Relaxed crystal structures

BaCr2(P2O7)2 (P-1), relaxed in r2SCAN+U:
{"group": "P-1", "cell": {"a": 6.151, "b": 6.2, "c": 7.812, "alpha": 96.53, "beta": 101.63, "gamma": 105.53}, "sites": [["Ba", "1a", 0, 0, 0], ["Cr", "2i", 0.3746, 0.6916, 0.2263], ["P", "2i", 0.181, 0.4619, 0.805], ["P", "2i", 0.4822, 0.2471, 0.3355], ["O", "2i", 0.0685, 0.684, 0.2703], ["O", "2i", 0.2138, 0.6395, 0.9675], ["O", "2i", 0.2574, 0.6019, 0.6559], ["O", "2i", 0.3156, 0.3649, 0.2386], ["O", "2i", 0.3297, 0.3028, 0.8398], ["O", "2i", 0.4314, 0.0193, 0.2155], ["O", "2i", 0.4664, 0.2329, 0.5226]]}

CrV(P2O7)2 (P1), relaxed in r2SCAN+U:
{"group": "P1", "cell": {"a": 4.787, "b": 6.928, "c": 7.894, "alpha": 89.52, "beta": 89.23, "gamma": 74.33}, "sites": [["Cr", "1a", -0.0024, 0.0011, -0.0006], ["V", "1a", 0.4315, 0.5405, 0.499], ["P", "1a", 0.4549, 0.1591, 0.7631], ["P", "1a", 0.6053, 0.7672, 0.1798], ["P", "1a", 0.8252, 0.7747, 0.6876], ["P", "1a", 0.9846, 0.3787, 0.2605], ["O", "1a", 0.0726, 0.7141, 0.5577], ["O", "1a", 0.08, 0.1901, 0.1628], ["O", "1a", 0.1806, 0.1029, 0.8035], ["O", "1a", 0.2467, 0.4441, 0.3223], ["O", "1a", 0.3647, 0.8072, 0.0554], ["O", "1a", 0.3858, 0.3471, 0.6462], ["O", "1a", 0.4916, 0.7397, 0.3621], ["O", "1a", 0.6252, 0.6359, 0.6727], ["O", "1a", 0.6338, 0.1822, 0.9122], ["O", "1a", 0.6457, -0.0062, 0.6335], ["O", "1a", 0.783, 0.3733, 0.4145], ["O", "1a", 0.7905, 0.9099, 0.1873], ["O", "1a", 0.8054, 0.5463, 0.1368], ["O", "1a", 0.9288, 0.7804, 0.8645]]}

CrNb(P2O7)2 (P1), relaxed in r2SCAN+U:
{"group": "P1", "cell": {"a": 4.891, "b": 7.013, "c": 8.078, "alpha": 89.29, "beta": 90.18, "gamma": 74.2}, "sites": [["Cr", "1a", 0.0034, -0.0002, 0.0001], ["Nb", "1a", 0.4274, 0.5421, 0.4994], ["P", "1a", 0.4507, 0.1557, 0.7734], ["P", "1a", 0.6136, 0.7695, 0.1747], ["P", "1a", 0.832, 0.781, 0.6941], ["P", "1a", 0.9679, 0.3771, 0.2525], ["O", "1a", 0.0719, 0.7357, 0.5664], ["O", "1a", 0.0767, 0.194, 0.1565], ["O", "1a", 0.1768, 0.1077, 0.8102], ["O", "1a", 0.2101, 0.4506, 0.3262], ["O", "1a", 0.3777, 0.8196, 0.0508], ["O", "1a", 0.3886, 0.3421, 0.6578], ["O", "1a", 0.5009, 0.7446, 0.3517], ["O", "1a", 0.6551, 0.633, 0.6704], ["O", "1a", 0.6346, 0.1726, 0.9182], ["O", "1a", 0.6327, -0.0072, 0.6461], ["O", "1a", 0.7698, 0.3616, 0.3979], ["O", "1a", 0.8136, 0.8976, 0.1827], ["O", "1a", 0.792, 0.5455, 0.132], ["O", "1a", 0.9399, 0.7812, 0.8668]]}

Ca2CrNbO6 (P21/c), relaxed in r2SCAN+U:
{"group": "P2_1/c", "cell": {"a": 5.403, "b": 5.518, "c": 9.39, "beta": 124.93}, "sites": [["Ca", "4e", 0.2382, 0.0462, 0.7486], ["Cr", "2a", 0, 0, 0], ["Nb", "2d", 0.5, 0, 0.5], ["O", "4e", 0.1634, 0.2069, 0.4573], ["O", "4e", 0.2494, 0.7084, 0.4551], ["O", "4e", 0.3339, 0.0234, 0.25]]}
